Relaxed surfaces of TmRhZn (Pnma)

Miller indices refer to the conventional cell with roughly a = 6.8 Å, b = 4.0 Å, c = 8.0 Å. A slab's termination, or an adsorbate's site, needn't be the most stable one. Unless it was free, the lattice is the bulk crystal's, which may come from another functional.

A (101) slab (8 Rh, 8 Tm and 8 Zn atoms), relaxed in RPBE:
24
Lattice="4.0276 0 0 0 10.7197 0 0 0 25.1241" pbc="T T F"
Zn 1.007 9.553 7.8
Rh 3.021 4.946 8.099
Zn 1.007 3.449 8.459
Tm 3.021 1.048 8.911
Tm 1.007 6.635 9.121
Rh 3.021 8.845 9.174
Rh 1.007 1.889 10.601
Tm 3.021 4.129 10.69
Tm 1.007 9.722 11.07
Zn 3.021 7.409 11.445
Rh 1.007 5.793 11.912
Zn 3.021 1.207 12.188
Zn 1.007 3.312 12.937
Rh 3.021 9.446 13.212
Zn 1.007 7.83 13.679
Tm 3.021 5.517 14.054
Tm 1.007 0.39 14.434
Rh 3.021 2.63 14.523
Rh 1.007 6.394 15.95
Tm 3.021 8.604 16.003
Tm 1.007 3.471 16.213
Zn 3.021 1.07 16.665
Rh 1.007 10.292 17.025
Zn 3.021 5.686 17.324

A (101) slab with C added as an adsorbate (1 C, 16 Rh, 16 Tm and 16 Zn atoms), relaxed in RPBE with the first 24 atoms held:
49
Lattice="8.0553 0 0 0 10.7197 0 0 0 25.1241" pbc="T T F"
Zn 1.007 9.553 6.55
Zn 5.035 9.553 6.55
Rh 3.021 4.946 6.849
Rh 7.048 4.946 6.849
Zn 1.007 3.449 7.209
Zn 5.035 3.449 7.209
Tm 3.021 1.048 7.661
Tm 7.048 1.048 7.661
Tm 1.007 6.635 7.871
Tm 5.035 6.635 7.871
Rh 3.021 8.845 7.924
Rh 7.048 8.845 7.924
Rh 1.007 1.889 9.351
Rh 5.035 1.889 9.351
Tm 3.021 4.129 9.44
Tm 7.048 4.129 9.44
Tm 1.007 9.722 9.82
Tm 5.035 9.722 9.82
Zn 3.021 7.409 10.195
Zn 7.048 7.409 10.195
Rh 1.007 5.793 10.662
Rh 5.035 5.793 10.662
Zn 3.021 1.207 10.938
Zn 7.048 1.207 10.938
Zn 1.007 3.286 11.665
Zn 5.035 3.329 11.694
Rh 3.024 9.463 11.97
Rh 7.045 9.463 11.97
Zn 5.035 7.797 12.332
Zn 1.007 7.853 12.476
Tm 2.981 5.5 12.787
Tm 7.088 5.5 12.787
Tm 1.007 0.387 13.176
Tm 5.035 0.479 13.161
Rh 2.988 2.648 13.283
Rh 7.081 2.648 13.283
Rh 5.035 6.31 14.604
Tm 3.253 8.623 14.714
Tm 6.816 8.623 14.714
Tm 1.007 3.431 15.04
Tm 5.035 3.441 14.979
Rh 1.007 6.609 14.995
Zn 2.968 1.086 15.434
Zn 7.101 1.086 15.434
C 1.007 8.344 15.751
Rh 5.035 10.441 15.809
Rh 1.007 10.182 15.891
Zn 3.095 5.651 16.077
Zn 6.974 5.651 16.077

A (101) slab with C added as an adsorbate (1 C, 16 Rh, 16 Tm and 16 Zn atoms), relaxed in RPBE with the first 24 atoms held:
49
Lattice="8.0553 0 0 0 10.7197 0 0 0 25.1241" pbc="T T F"
Zn 1.007 9.553 6.55
Zn 5.035 9.553 6.55
Rh 3.021 4.946 6.849
Rh 7.048 4.946 6.849
Zn 1.007 3.449 7.209
Zn 5.035 3.449 7.209
Tm 3.021 1.048 7.661
Tm 7.048 1.048 7.661
Tm 1.007 6.635 7.871
Tm 5.035 6.635 7.871
Rh 3.021 8.845 7.924
Rh 7.048 8.845 7.924
Rh 1.007 1.889 9.351
Rh 5.035 1.889 9.351
Tm 3.021 4.129 9.44
Tm 7.048 4.129 9.44
Tm 1.007 9.722 9.82
Tm 5.035 9.722 9.82
Zn 3.021 7.409 10.195
Zn 7.048 7.409 10.195
Rh 1.007 5.793 10.662
Rh 5.035 5.793 10.662
Zn 3.021 1.207 10.938
Zn 7.048 1.207 10.938
Zn 0.994 3.299 11.679
Zn 5.047 3.299 11.679
Rh 3.021 9.446 11.981
Rh 7.048 9.489 12.025
Zn 0.983 7.825 12.397
Zn 5.058 7.825 12.397
Tm 3.021 5.506 12.771
Tm 7.048 5.508 12.761
Tm 1.038 0.421 13.214
Tm 5.004 0.421 13.214
Rh 7.048 2.596 13.275
Rh 3.021 2.679 13.259
Rh 0.963 6.377 14.694
Rh 5.079 6.377 14.694
Tm 3.021 8.48 14.683
Tm 7.048 8.563 14.779
Tm 0.952 3.53 14.952
Tm 5.09 3.53 14.952
Zn 7.048 1.018 15.429
Zn 3.021 1.421 15.482
Zn 3.021 5.677 16.031
Rh 1.174 10.36 15.98
Rh 4.867 10.36 15.98
Zn 7.048 5.726 16.162
C 3.021 10.259 16.375

A (101) slab (16 Rh, 16 Tm and 16 Zn atoms), relaxed in RPBE with the first 24 atoms held:
48
Lattice="8.0553 0 0 0 10.7197 0 0 0 25.1241" pbc="T T F"
Zn 1.007 9.553 6.55
Zn 5.035 9.553 6.55
Rh 3.021 4.946 6.849
Rh 7.048 4.946 6.849
Zn 1.007 3.449 7.209
Zn 5.035 3.449 7.209
Tm 3.021 1.048 7.661
Tm 7.048 1.048 7.661
Tm 1.007 6.635 7.871
Tm 5.035 6.635 7.871
Rh 3.021 8.845 7.924
Rh 7.048 8.845 7.924
Rh 1.007 1.889 9.351
Rh 5.035 1.889 9.351
Tm 3.021 4.129 9.44
Tm 7.048 4.129 9.44
Tm 1.007 9.722 9.82
Tm 5.035 9.722 9.82
Zn 3.021 7.409 10.195
Zn 7.048 7.409 10.195
Rh 1.007 5.793 10.662
Rh 5.035 5.793 10.662
Zn 3.021 1.207 10.938
Zn 7.048 1.207 10.938
Zn 1.007 3.305 11.68
Zn 5.035 3.308 11.688
Rh 3.022 9.445 11.962
Rh 7.047 9.445 11.962
Zn 1.007 7.832 12.428
Zn 5.035 7.825 12.415
Tm 3.016 5.514 12.802
Tm 7.053 5.514 12.802
Tm 1.007 0.388 13.187
Tm 5.035 0.397 13.186
Rh 3.013 2.633 13.272
Rh 7.056 2.633 13.272
Rh 1.007 6.394 14.703
Rh 5.035 6.377 14.688
Tm 3.031 8.608 14.752
Tm 7.038 8.608 14.752
Tm 1.007 3.482 14.967
Tm 5.035 3.466 14.96
Zn 3.008 1.073 15.421
Zn 7.061 1.073 15.421
Rh 1.007 10.276 15.772
Rh 5.035 10.314 15.774
Zn 3.025 5.686 16.072
Zn 7.044 5.686 16.072
